Relaxed structures from a DFT study of an adatom of Au on free-standing monolayer 1T-PtSe2

They can include metastable forms and reference structures, such as a clean host or a free molecule. Learned potentials proposed many of the starting structures, and made any amorphous part.

A slab (AuPt25Se50, charge +2, net moment 1 μB), relaxed in r2SCAN+rVV10:
76
Lattice="18.4222 0 0 -9.2111 15.9541 0 0 0 19" pbc="T T F"
Se 9.181 1.082 7.529
Se 12.914 1.057 7.528
Se 11.011 4.273 7.505
Se 14.732 4.261 7.504
Se -1.831 7.45 7.55
Se 12.873 7.452 7.515
Se 16.602 1.071 7.612
Se 0.026 4.239 7.61
Se 7.313 4.268 7.588
Se 1.846 7.449 7.599
Se 5.508 7.468 7.611
Se 9.179 7.498 7.588
Se 0.01 10.64 7.579
Se -3.675 10.657 7.594
Se 3.693 10.652 7.612
Se -1.855 13.825 7.597
Se 1.854 13.822 7.556
Se 5.433 1.051 7.674
Se 3.648 4.232 7.659
Se 7.379 10.695 7.687
Se 11.027 10.711 7.666
Se 5.573 13.827 7.653
Se 1.81 0.981 7.838
Se -5.53 13.834 7.772
Se 9.268 13.851 7.849
Pt 11.043 0.017 8.846
Pt 12.866 3.207 8.82
Pt 14.725 6.382 8.846
Pt 7.377 0.008 8.905
Pt 14.706 0.051 8.915
Pt 9.189 3.204 8.869
Pt 16.546 3.217 8.888
Pt -0.002 6.383 8.912
Pt 3.676 6.385 8.948
Pt 7.352 6.396 8.925
Pt 11.033 6.387 8.86
Pt 12.906 9.548 8.893
Pt -1.829 9.563 8.9
Pt 1.846 9.575 8.923
Pt 0.014 12.764 8.9
Pt 3.685 12.776 8.931
Pt 1.827 3.185 9.022
Pt 5.508 3.193 8.973
Pt 5.52 9.581 8.957
Pt 9.208 9.583 8.979
Pt -3.643 12.741 8.986
Pt 18.281 0.061 9.061
Pt -7.299 12.726 9.15
Pt 7.372 12.758 9.067
Pt -5.5 15.938 9.14
Se 7.391 2.129 10.244
Se 11.043 2.143 10.17
Se 14.682 2.185 10.209
Se -1.877 5.328 10.203
Se 9.211 5.314 10.214
Se 12.875 5.309 10.158
Se -3.68 8.473 10.2
Se 0 8.499 10.238
Se 11.071 8.474 10.235
Se 1.845 11.707 10.243
Se 0.026 14.908 10.2
Se 3.655 14.932 10.218
Se -0.084 2.208 10.336
Se 1.827 5.341 10.281
Se 5.531 5.325 10.275
Se 3.679 8.508 10.267
Se 7.363 8.496 10.283
Se -5.429 11.569 10.327
Se -1.785 11.667 10.259
Se 5.483 11.688 10.312
Se -3.56 14.874 10.333
Se 3.691 2.161 10.383
Se 9.211 11.667 10.402
Se 7.225 14.869 10.433
Se -6.686 14.497 10.873
Au 9.526 15.031 11.496

A slab (AuPt25Se50, charge +2, net moment 3 μB), relaxed in r2SCAN+rVV10:
76
Lattice="18.4222 0 0 -9.2111 15.9541 0 0 0 19" pbc="T T F"
Se 16.389 1.174 7.498
Se 12.838 1.079 7.626
Se 10.98 4.298 7.634
Se 14.69 4.3 7.618
Se 9.176 1.079 7.679
Se 0.015 4.224 7.72
Se 7.302 4.272 7.73
Se -1.835 7.446 7.705
Se 1.839 7.437 7.746
Se 9.168 7.507 7.733
Se 12.87 7.468 7.676
Se 0.01 10.634 7.736
Se 3.693 10.65 7.75
Se 1.846 13.823 7.709
Se 5.564 13.837 7.735
Se 5.466 1.045 7.804
Se 3.648 4.224 7.796
Se 5.497 7.468 7.759
Se -3.673 10.65 7.762
Se 7.38 10.697 7.809
Se 11.043 10.704 7.808
Se -1.847 13.817 7.763
Se 1.879 0.98 7.865
Se -5.508 13.821 7.885
Se 9.302 13.835 7.875
Pt 18.231 0.118 8.896
Pt 12.836 3.226 8.93
Pt 11.037 0.018 9
Pt 14.681 0.071 8.977
Pt 9.18 3.211 9.005
Pt 16.502 3.212 8.966
Pt 11.025 6.402 9.002
Pt 14.719 6.386 8.998
Pt 7.385 0.002 9.067
Pt 1.827 3.154 9.125
Pt 5.508 3.185 9.109
Pt -0.007 6.361 9.054
Pt 3.671 6.375 9.09
Pt 7.345 6.401 9.065
Pt -5.514 9.557 9.065
Pt -1.824 9.558 9.063
Pt 1.851 9.57 9.068
Pt 5.527 9.593 9.094
Pt 9.211 9.6 9.116
Pt -3.642 12.741 9.146
Pt 0.022 12.759 9.065
Pt 3.7 12.784 9.059
Pt 7.396 12.798 9.141
Pt -5.494 15.923 9.248
Pt -7.311 12.755 9.254
Se 11.039 2.156 10.303
Se 14.654 2.187 10.289
Se -1.875 5.307 10.345
Se 9.206 5.325 10.35
Se 12.866 5.316 10.299
Se 7.39 2.134 10.389
Se -0.117 2.161 10.375
Se 1.821 5.312 10.413
Se 5.527 5.323 10.414
Se -3.672 8.477 10.372
Se 0.012 8.485 10.384
Se 3.688 8.508 10.404
Se 7.367 8.512 10.419
Se 11.064 8.488 10.388
Se -1.779 11.664 10.423
Se 1.868 11.705 10.387
Se 5.52 11.723 10.422
Se 0.031 14.899 10.375
Se 3.675 14.933 10.351
Se 7.265 14.966 10.415
Se 3.677 2.142 10.496
Se -5.444 11.604 10.486
Se 9.206 11.708 10.506
Se -3.568 14.869 10.488
Se -6.73 14.536 10.961
Au -8.838 15.516 11.502

A slab (AuPt25Se50, charge +2, net moment 1 μB), relaxed in r2SCAN+rVV10:
76
Lattice="18.4222 0 0 -9.2111 15.9541 0 0 0 19" pbc="T T F"
Se 9.216 1.046 7.311
Se 1.851 1.081 7.338
Se 5.524 1.051 7.321
Se 12.893 1.062 7.322
Se 16.567 1.073 7.296
Se 3.671 4.241 7.33
Se 7.371 4.245 7.285
Se 11.069 4.246 7.301
Se 0.019 4.252 7.346
Se 14.738 4.259 7.322
Se -1.83 7.444 7.327
Se 1.838 7.443 7.318
Se 5.526 7.446 7.291
Se 9.22 7.45 7.285
Se 12.913 7.452 7.31
Se -3.68 10.641 7.321
Se 0.003 10.636 7.319
Se 3.685 10.642 7.319
Se 11.062 10.646 7.321
Se 7.375 10.655 7.331
Se -5.534 13.832 7.333
Se -1.843 13.821 7.322
Se 1.851 13.819 7.328
Se 5.54 13.813 7.346
Se 9.201 13.813 7.338
Pt -0.004 0.004 8.63
Pt 14.724 0.009 8.645
Pt 5.535 3.194 8.633
Pt 9.212 3.19 8.619
Pt 16.567 3.201 8.645
Pt 3.691 6.383 8.632
Pt 7.372 6.381 8.61
Pt 11.056 6.383 8.619
Pt -5.523 9.577 8.649
Pt -1.843 9.579 8.65
Pt 1.841 9.575 8.644
Pt 5.529 9.567 8.632
Pt 9.213 9.565 8.633
Pt -1.843 15.95 8.65
Pt 3.686 0.006 8.664
Pt 1.872 3.208 8.692
Pt 12.882 3.2 8.651
Pt -3.682 6.39 8.65
Pt 0.006 6.387 8.663
Pt 7.37 12.731 8.693
Pt -3.69 12.768 8.654
Pt -0.004 12.763 8.651
Pt 3.685 12.757 8.663
Pt 11.049 12.761 8.664
Pt 1.838 15.95 8.651
Se 9.206 5.323 9.942
Se -0.063 2.102 9.979
Se 3.71 2.136 9.999
Se 7.372 2.142 9.957
Se 11.038 2.135 9.971
Se 14.752 2.121 9.979
Se -1.847 5.323 9.986
Se 1.856 5.342 9.998
Se 5.538 5.327 9.956
Se 12.883 5.331 9.971
Se -3.689 8.514 9.979
Se -0.002 8.519 9.98
Se 3.691 8.506 9.956
Se 7.368 8.496 9.956
Se 11.044 8.501 9.956
Se -5.534 11.702 9.985
Se -1.851 11.707 9.981
Se 1.835 11.699 9.981
Se 5.515 11.677 9.998
Se 9.218 11.675 10
Se -7.385 14.901 9.983
Se -3.688 14.898 9.986
Se -0.004 14.894 9.981
Se 3.681 14.895 9.986
Se 7.36 14.96 9.979
Au 16.903 0.878 11.715

A slab (AuPt25Se50, charge +1), relaxed in r2SCAN+rVV10:
76
Lattice="18.4222 0 0 -9.2111 15.9541 0 0 0 19" pbc="T T F"
Se 5.529 1.052 7.349
Se 9.221 1.051 7.348
Se 16.587 1.061 7.323
Se 7.375 4.246 7.322
Se 11.074 4.243 7.348
Se 1.838 7.444 7.349
Se 5.528 7.446 7.322
Se 9.223 7.446 7.322
Se 12.912 7.444 7.348
Se 3.684 10.641 7.349
Se 11.066 10.642 7.349
Se 1.855 1.07 7.363
Se 12.896 1.069 7.36
Se 3.675 4.243 7.351
Se 0.018 4.253 7.362
Se 14.734 4.253 7.36
Se -1.835 7.441 7.362
Se -3.676 10.635 7.361
Se 0.004 10.635 7.361
Se 7.375 10.651 7.351
Se -5.522 13.825 7.363
Se -1.836 13.821 7.361
Se 1.85 13.825 7.362
Se 5.538 13.814 7.362
Se 9.213 13.814 7.363
Pt 7.375 6.379 8.642
Pt 3.694 -0.001 8.687
Pt 11.056 -0.001 8.685
Pt -1.836 3.193 8.665
Pt 1.87 3.201 8.703
Pt 5.535 3.191 8.657
Pt 9.215 3.191 8.656
Pt 12.881 3.2 8.699
Pt -3.681 6.381 8.685
Pt 0.009 6.382 8.686
Pt 3.694 6.38 8.657
Pt 11.057 6.38 8.656
Pt -5.52 9.57 8.677
Pt -1.836 9.57 8.686
Pt 1.848 9.57 8.677
Pt 5.534 9.567 8.657
Pt 9.216 9.567 8.657
Pt 7.375 12.735 8.703
Pt -7.362 12.757 8.687
Pt -3.678 12.761 8.686
Pt 0.006 12.76 8.686
Pt 3.69 12.757 8.686
Pt -9.201 15.949 8.666
Pt 5.529 15.949 8.665
Pt -1.836 15.951 8.677
Se -0.039 2.099 10.003
Se 3.71 2.13 10.014
Se 7.375 2.138 9.982
Se 11.041 2.13 10.011
Se 14.787 2.1 10.001
Se -1.836 5.31 10.008
Se 1.862 5.33 10.013
Se 5.542 5.321 9.978
Se 9.209 5.32 9.977
Se 12.888 5.329 10.011
Se -3.682 8.506 10.007
Se 0.01 8.506 10.008
Se 3.702 8.5 9.982
Se 7.375 8.496 9.978
Se 11.048 8.5 9.982
Se -5.523 11.694 10.008
Se -1.836 11.697 10.01
Se 1.851 11.694 10.008
Se 5.527 11.678 10.013
Se 9.223 11.678 10.014
Se -7.367 14.891 10.01
Se -3.676 14.891 10.008
Se 0.005 14.892 10.007
Se 3.695 14.891 10.008
Se 7.375 14.94 10.003
Au 16.593 1.057 11.678

A slab (AuPt25Se50, charge +1), relaxed in r2SCAN+rVV10:
76
Lattice="18.4222 0 0 -9.2111 15.9541 0 0 0 19" pbc="T T F"
Se 9.186 1.074 7.547
Se 11.018 4.271 7.529
Se 14.735 4.267 7.524
Se 12.875 7.459 7.547
Se 12.926 1.057 7.551
Se 16.597 1.077 7.622
Se 0.027 4.24 7.626
Se 7.317 4.254 7.606
Se 1.85 7.447 7.624
Se -1.829 7.456 7.576
Se 5.513 7.457 7.634
Se 9.184 7.487 7.613
Se 0.014 10.638 7.611
Se 3.7 10.646 7.642
Se -3.678 10.66 7.632
Se -1.857 13.816 7.627
Se 1.861 13.817 7.582
Se 5.426 1.041 7.696
Se 3.649 4.224 7.678
Se 7.383 10.682 7.712
Se 11.026 10.711 7.703
Se 5.581 13.821 7.678
Se -5.536 13.83 7.811
Se 1.801 0.97 7.861
Se 9.267 13.843 7.875
Pt 12.874 3.21 8.841
Pt 7.377 0.007 8.924
Pt 11.053 0.017 8.865
Pt 14.718 0.052 8.934
Pt 9.194 3.2 8.885
Pt 16.549 3.221 8.901
Pt -0.001 6.385 8.928
Pt 7.356 6.385 8.939
Pt 11.039 6.387 8.886
Pt 14.729 6.389 8.869
Pt -5.517 9.555 8.93
Pt -1.829 9.569 8.928
Pt 1.849 9.576 8.947
Pt 0.017 12.768 8.927
Pt 1.824 3.181 9.033
Pt 5.506 3.188 8.987
Pt 3.676 6.38 8.963
Pt 5.524 9.572 8.98
Pt 9.21 9.574 9.004
Pt -3.647 12.747 9.022
Pt 3.692 12.775 8.956
Pt 18.268 0.06 9.07
Pt 7.375 12.747 9.091
Pt -7.302 12.727 9.189
Pt -5.505 15.937 9.17
Se 11.049 2.148 10.184
Se 14.69 2.188 10.225
Se -1.874 5.333 10.218
Se 9.215 5.312 10.227
Se 12.882 5.313 10.177
Se -3.678 8.479 10.225
Se 0.03 14.92 10.214
Se 3.661 14.937 10.235
Se 7.392 2.133 10.255
Se -0.088 2.207 10.348
Se 1.825 5.339 10.291
Se 5.531 5.323 10.284
Se 0 8.503 10.255
Se 3.678 8.505 10.283
Se 7.364 8.486 10.299
Se 11.072 8.474 10.261
Se -1.784 11.677 10.283
Se 1.847 11.713 10.262
Se 5.486 11.682 10.333
Se 3.685 2.168 10.399
Se -5.432 11.575 10.362
Se 9.209 11.657 10.43
Se -3.558 14.89 10.353
Se 7.209 14.851 10.471
Se -6.671 14.495 10.923
Au 9.518 14.995 11.476

A slab (AuPt25Se50, charge +1, net moment 2 μB), relaxed in r2SCAN+rVV10:
76
Lattice="18.4222 0 0 -9.2111 15.9541 0 0 0 19" pbc="T T F"
Se 16.415 1.158 7.528
Se 12.861 1.072 7.64
Se 10.983 4.288 7.649
Se 14.692 4.289 7.62
Se 9.179 1.074 7.685
Se 0.025 4.213 7.719
Se 7.306 4.255 7.741
Se -1.83 7.439 7.698
Se 1.85 7.426 7.739
Se 9.173 7.495 7.738
Se 12.868 7.46 7.676
Se 0.018 10.626 7.733
Se 3.702 10.641 7.747
Se 1.855 13.817 7.707
Se 5.574 13.831 7.747
Se 5.456 1.029 7.827
Se 3.657 4.208 7.8
Se 5.506 7.453 7.757
Se -3.669 10.647 7.767
Se 7.389 10.686 7.81
Se 11.042 10.705 7.82
Se -1.844 13.808 7.772
Se 1.871 0.947 7.917
Se -5.506 13.817 7.923
Se 9.305 13.835 7.909
Pt 12.842 3.221 8.941
Pt 11.043 0.013 8.997
Pt 14.692 0.063 8.997
Pt 18.221 0.106 8.953
Pt 9.179 3.202 9.018
Pt 16.513 3.213 8.969
Pt -0.002 6.356 9.043
Pt 11.025 6.398 9.012
Pt 14.721 6.383 8.994
Pt 1.826 3.145 9.13
Pt 5.507 3.174 9.121
Pt 3.674 6.364 9.084
Pt 7.348 6.389 9.066
Pt -5.513 9.555 9.065
Pt -1.82 9.552 9.056
Pt 1.856 9.562 9.059
Pt 5.531 9.581 9.087
Pt 9.212 9.591 9.119
Pt 0.028 12.753 9.06
Pt 3.703 12.777 9.057
Pt -1.824 15.948 9.074
Pt -3.636 12.734 9.158
Pt 7.394 12.785 9.151
Pt -7.301 12.743 9.285
Pt -5.489 15.913 9.291
Se 11.041 2.149 10.306
Se 14.663 2.188 10.295
Se -1.875 5.313 10.334
Se 12.869 5.316 10.299
Se 3.669 14.926 10.349
Se 7.389 2.124 10.399
Se -0.125 2.167 10.377
Se 1.819 5.308 10.404
Se 5.525 5.318 10.414
Se 9.204 5.32 10.357
Se -3.671 8.473 10.362
Se 0.013 8.48 10.371
Se 3.688 8.5 10.394
Se 7.365 8.502 10.414
Se 11.065 8.487 10.39
Se -1.772 11.657 10.419
Se 1.869 11.697 10.377
Se 5.514 11.706 10.419
Se 0.038 14.896 10.366
Se 3.673 2.145 10.515
Se -5.439 11.587 10.494
Se 9.204 11.695 10.517
Se -3.553 14.868 10.503
Se 7.222 14.915 10.478
Se -6.682 14.503 11.027
Au 9.54 15.262 11.472

A slab (AuPt25Se50, net moment 1 μB), relaxed in r2SCAN+rVV10:
76
Lattice="18.4222 0 0 -9.2111 15.9541 0 0 0 19" pbc="T T F"
Se 5.52 1.058 7.326
Se 9.217 1.058 7.325
Se 3.713 4.272 7.292
Se 7.369 4.253 7.301
Se 11.027 4.271 7.293
Se -1.842 7.444 7.339
Se 1.833 7.444 7.326
Se 5.524 7.448 7.3
Se 9.214 7.448 7.301
Se 12.904 7.444 7.325
Se -3.682 10.639 7.332
Se -0.003 10.639 7.332
Se 3.682 10.646 7.325
Se 7.369 10.605 7.292
Se 11.056 10.646 7.325
Se -5.529 13.83 7.339
Se -1.843 13.825 7.332
Se 1.844 13.829 7.339
Se 1.828 1.063 7.356
Se 12.909 1.062 7.354
Se 16.58 1.065 7.367
Se -0.009 4.245 7.356
Se 14.747 4.246 7.355
Se 5.531 13.841 7.355
Se 9.206 13.842 7.355
Pt 7.369 0.001 8.65
Pt 5.529 3.195 8.634
Pt 9.209 3.194 8.634
Pt 3.688 6.383 8.634
Pt 7.369 6.383 8.622
Pt 11.05 6.383 8.634
Pt -5.527 9.574 8.65
Pt 1.842 9.573 8.65
Pt 5.528 9.571 8.634
Pt 9.21 9.571 8.634
Pt 0 0.001 8.695
Pt 3.684 0.002 8.665
Pt 11.053 0.002 8.664
Pt 14.737 0.001 8.693
Pt -1.843 3.193 8.694
Pt 1.86 3.203 8.656
Pt 12.878 3.202 8.655
Pt -3.686 6.383 8.664
Pt 0.001 6.383 8.665
Pt -1.842 9.574 8.659
Pt 7.369 12.744 8.655
Pt -7.37 12.764 8.664
Pt -3.685 12.765 8.659
Pt 0 12.764 8.659
Pt 3.685 12.764 8.664
Se -0.017 2.119 10.035
Se 3.697 2.139 9.976
Se 7.369 2.134 9.965
Se 11.042 2.139 9.975
Se 14.753 2.119 10.032
Se -1.843 5.328 10.003
Se 1.858 5.324 9.976
Se 5.532 5.323 9.952
Se 9.206 5.322 9.952
Se 12.88 5.324 9.975
Se -3.689 8.512 9.981
Se 0.004 8.512 9.981
Se 3.689 8.507 9.965
Se 7.369 8.504 9.952
Se 11.048 8.507 9.965
Se -5.527 11.696 9.98
Se -1.843 11.701 9.983
Se 1.842 11.696 9.98
Se 5.53 11.685 9.975
Se 9.207 11.685 9.975
Se -7.361 14.887 10.002
Se -3.681 14.894 9.98
Se -0.004 14.894 9.98
Se 3.676 14.887 10.002
Se 7.368 14.91 10.034
Au 16.586 1.063 11.708

A slab (AuPt25Se50, net moment 1 μB), relaxed in r2SCAN+rVV10:
76
Lattice="18.4222 0 0 -9.2111 15.9541 0 0 0 19" pbc="T T F"
Se 9.21 1.072 7.74
Se 0.002 4.235 7.694
Se 3.715 4.254 7.727
Se 7.369 4.253 7.744
Se 11.043 4.256 7.737
Se 14.698 4.266 7.711
Se -1.853 7.457 7.713
Se 1.854 7.455 7.716
Se 5.542 7.456 7.732
Se 12.875 7.459 7.726
Se 1.974 1.023 7.801
Se 5.482 1.035 7.814
Se 12.935 1.036 7.801
Se 16.428 1.051 7.756
Se 9.208 7.478 7.758
Se 0.001 10.644 7.761
Se -3.69 10.662 7.79
Se 3.691 10.66 7.789
Se 7.39 10.698 7.835
Se 11.03 10.702 7.836
Se -1.852 13.818 7.801
Se 1.854 13.819 7.796
Se -5.536 13.83 7.923
Se 5.542 13.829 7.909
Se 9.212 13.819 7.928
Pt -0.026 0.124 8.887
Pt 1.867 3.195 9.04
Pt 16.545 3.206 9.024
Pt -0.001 6.376 9.019
Pt 3.69 6.385 9.047
Pt 14.728 6.389 9.04
Pt 7.382 0.002 9.099
Pt 11.043 0.003 9.093
Pt 5.53 3.194 9.086
Pt 9.209 3.196 9.073
Pt 12.887 3.198 9.072
Pt 7.371 6.387 9.069
Pt 11.047 6.389 9.065
Pt -5.526 9.569 9.094
Pt -1.839 9.565 9.075
Pt 1.841 9.565 9.076
Pt 5.525 9.568 9.096
Pt 9.21 9.583 9.137
Pt 0.002 12.757 9.109
Pt 14.715 0.002 9.228
Pt -3.665 12.753 9.17
Pt 3.671 12.756 9.162
Pt -7.333 12.75 9.275
Pt 7.338 12.75 9.267
Pt -5.498 15.948 9.252
Se -0.015 2.142 10.296
Se -1.841 5.327 10.345
Se 1.834 5.323 10.35
Se 7.378 2.137 10.412
Se 11.046 2.139 10.405
Se 14.732 2.192 10.435
Se 5.527 5.328 10.385
Se 9.211 5.323 10.396
Se 12.892 5.328 10.375
Se -3.679 8.49 10.39
Se 0 8.477 10.373
Se 3.678 8.489 10.392
Se 7.36 8.492 10.42
Se 11.062 8.491 10.418
Se -1.811 11.666 10.443
Se 1.819 11.669 10.44
Se 0.004 14.896 10.422
Se 3.685 2.188 10.454
Se -5.473 11.62 10.499
Se 5.476 11.626 10.495
Se 9.211 11.669 10.549
Se -3.593 14.889 10.507
Se 3.607 14.894 10.494
Se 6.868 14.624 10.928
Se -6.838 14.605 10.952
Au 9.229 14.976 11.306

A slab (AuPt25Se50, net moment 1 μB), relaxed in r2SCAN+rVV10:
76
Lattice="18.4222 0 0 -9.2111 15.9541 0 0 0 19" pbc="T T F"
Se 16.458 1.144 7.55
Se 9.184 1.081 7.621
Se 12.885 1.066 7.604
Se 11.004 4.278 7.605
Se 14.704 4.291 7.573
Se -1.836 7.455 7.63
Se 12.866 7.459 7.615
Se 1.855 13.822 7.645
Se 0.027 4.236 7.661
Se 3.667 4.221 7.731
Se 7.32 4.253 7.683
Se 1.857 7.442 7.667
Se 5.52 7.452 7.692
Se 9.184 7.484 7.683
Se 0.015 10.637 7.665
Se 3.705 10.642 7.686
Se -3.678 10.659 7.704
Se -1.854 13.818 7.706
Se 5.576 13.823 7.714
Se 5.438 1.037 7.772
Se 7.391 10.673 7.757
Se 11.033 10.708 7.768
Se 1.845 0.952 7.903
Se -5.518 13.826 7.888
Se 9.29 13.834 7.904
Pt 11.044 0.016 8.937
Pt 12.866 3.213 8.903
Pt 16.536 3.227 8.924
Pt 14.724 6.395 8.931
Pt 7.382 0.003 9.005
Pt 14.707 0.05 8.969
Pt 18.258 0.072 9.008
Pt 9.192 3.2 8.965
Pt 0 6.379 8.968
Pt 3.678 6.377 9.015
Pt 7.356 6.386 9.009
Pt 11.036 6.391 8.961
Pt -5.515 9.557 9.002
Pt -1.824 9.565 8.987
Pt 1.853 9.572 8.993
Pt 5.528 9.575 9.029
Pt 0.022 12.762 8.992
Pt 3.696 12.774 9.001
Pt 1.826 3.172 9.066
Pt 5.507 3.184 9.059
Pt 9.212 9.58 9.065
Pt -3.638 12.742 9.101
Pt 7.382 12.756 9.114
Pt -7.293 12.729 9.251
Pt -5.49 15.924 9.251
Se 12.886 5.318 10.246
Se 7.39 2.127 10.335
Se 11.049 2.143 10.256
Se -0.105 2.181 10.322
Se 14.693 2.185 10.252
Se -1.868 5.335 10.268
Se 1.82 5.332 10.329
Se 5.524 5.326 10.349
Se 9.212 5.316 10.305
Se -3.669 8.484 10.296
Se 0.008 8.495 10.301
Se 3.68 8.506 10.331
Se 11.073 8.483 10.332
Se 1.857 11.704 10.314
Se 0.033 14.903 10.297
Se 3.66 14.924 10.296
Se 7.362 8.495 10.359
Se -5.424 11.578 10.442
Se -1.77 11.664 10.353
Se 5.495 11.69 10.369
Se -3.544 14.872 10.447
Se 3.674 2.165 10.455
Se 9.204 11.673 10.473
Se 7.2 14.864 10.476
Se -6.652 14.481 10.991
Au 9.511 15.03 11.45

A slab (AuPt25Se50, charge +1), relaxed in HSE06:
76
Lattice="18.4601 0 0 -9.23 15.9869 0 0 0 19" pbc="T T F"
Se 5.536 1.059 7.348
Se 9.232 1.059 7.348
Se 16.613 1.066 7.302
Se 7.384 4.259 7.327
Se 1.839 7.463 7.349
Se 5.534 7.463 7.327
Se 9.234 7.463 7.327
Se 12.929 7.463 7.348
Se 3.687 10.663 7.349
Se 11.082 10.663 7.348
Se 1.857 1.079 7.353
Se 12.912 1.077 7.352
Se 0.016 4.266 7.354
Se 3.672 4.252 7.358
Se 11.096 4.252 7.356
Se 14.753 4.267 7.352
Se -1.845 7.46 7.358
Se -3.69 10.659 7.358
Se -0.001 10.659 7.359
Se 7.384 10.681 7.358
Se 5.544 13.84 7.353
Se 9.225 13.84 7.353
Se -5.539 13.856 7.357
Se -1.846 13.853 7.358
Se 1.847 13.856 7.357
Pt 14.764 -0.001 8.625
Pt -1.847 3.202 8.625
Pt 5.541 3.2 8.639
Pt 9.228 3.199 8.639
Pt 3.695 6.396 8.639
Pt 7.384 6.395 8.627
Pt 11.073 6.396 8.639
Pt 5.539 9.589 8.639
Pt 9.23 9.589 8.639
Pt -9.227 15.985 8.625
Pt 3.696 0.002 8.659
Pt 7.384 0 8.655
Pt 11.072 0.002 8.658
Pt 1.865 3.208 8.682
Pt 12.905 3.208 8.68
Pt -3.695 6.397 8.659
Pt 0.004 6.397 8.66
Pt -5.537 9.593 8.655
Pt -1.846 9.593 8.661
Pt 1.846 9.592 8.655
Pt -3.692 12.79 8.661
Pt 0 12.79 8.661
Pt 3.692 12.785 8.659
Pt 7.384 12.768 8.682
Pt 11.077 12.785 8.659
Se -0.057 2.099 9.945
Se 7.384 2.143 9.941
Se 14.823 2.1 9.946
Se 5.547 5.334 9.94
Se 9.222 5.334 9.939
Se 3.703 8.52 9.941
Se 7.384 8.517 9.94
Se 11.066 8.521 9.941
Se 7.384 14.987 9.945
Se 3.71 2.134 9.968
Se 11.059 2.135 9.966
Se -1.846 5.32 9.953
Se 1.858 5.343 9.968
Se 12.911 5.343 9.967
Se -3.695 8.525 9.961
Se 0.003 8.526 9.962
Se -5.54 11.722 9.961
Se -1.846 11.724 9.963
Se 1.848 11.722 9.961
Se 5.532 11.707 9.968
Se 9.237 11.707 9.968
Se -7.392 14.926 9.952
Se -3.691 14.924 9.961
Se 0 14.924 9.961
Se 3.7 14.926 9.953
Au 16.635 1.056 11.698

A slab (AuPt25Se50, charge +1), relaxed in HSE06:
76
Lattice="18.4601 0 0 -9.23 15.9869 0 0 0 19" pbc="T T F"
Se 9.208 1.067 7.512
Se 12.947 1.054 7.518
Se 11.047 4.271 7.491
Se 14.769 4.263 7.494
Se -1.832 7.464 7.539
Se 12.909 7.465 7.507
Se 1.86 13.84 7.55
Se 5.45 1.039 7.646
Se 16.643 1.056 7.6
Se 0.024 4.244 7.586
Se 3.662 4.235 7.627
Se 7.34 4.258 7.557
Se 1.852 7.458 7.583
Se 5.525 7.469 7.586
Se 9.207 7.492 7.561
Se -3.683 10.675 7.59
Se 0.012 10.655 7.574
Se 3.704 10.664 7.599
Se 11.057 10.716 7.641
Se -1.859 13.839 7.589
Se 5.58 13.847 7.631
Se 7.395 10.696 7.654
Se -5.542 13.855 7.747
Se 1.827 0.986 7.783
Se 9.29 13.862 7.795
Pt 11.071 0.009 8.814
Pt 9.216 3.201 8.821
Pt 12.901 3.21 8.789
Pt 16.587 3.215 8.847
Pt 11.065 6.394 8.82
Pt 14.761 6.394 8.811
Pt 7.391 0.001 8.864
Pt 14.74 0.038 8.883
Pt 5.524 3.193 8.913
Pt -0.001 6.392 8.868
Pt 3.687 6.391 8.896
Pt 7.374 6.393 8.867
Pt -1.834 9.583 8.868
Pt 1.852 9.59 8.885
Pt 5.537 9.589 8.909
Pt 9.23 9.587 8.922
Pt 12.932 9.57 8.863
Pt 0.014 12.787 8.87
Pt 3.697 12.794 8.895
Pt 18.349 0.044 8.998
Pt 1.836 3.188 8.96
Pt -3.658 12.769 8.953
Pt 7.394 12.772 9.003
Pt -7.323 12.745 9.091
Pt -5.511 15.968 9.084
Se 11.07 2.147 10.107
Se 14.72 2.181 10.149
Se -1.875 5.332 10.137
Se 9.234 5.32 10.137
Se 12.909 5.321 10.099
Se -3.688 8.492 10.142
Se 0.024 14.943 10.138
Se 7.406 2.135 10.168
Se -0.068 2.193 10.249
Se 1.834 5.347 10.205
Se 5.546 5.331 10.19
Se 0 8.515 10.173
Se 3.69 8.519 10.195
Se 7.383 8.501 10.202
Se 11.092 8.489 10.167
Se -1.796 11.696 10.2
Se 1.85 11.729 10.182
Se 5.507 11.705 10.238
Se 3.668 14.957 10.157
Se 3.701 2.167 10.297
Se -5.457 11.607 10.265
Se 9.229 11.678 10.314
Se -3.583 14.915 10.263
Se 7.277 14.903 10.324
Se -6.734 14.53 10.787
Au 9.535 15.089 11.509
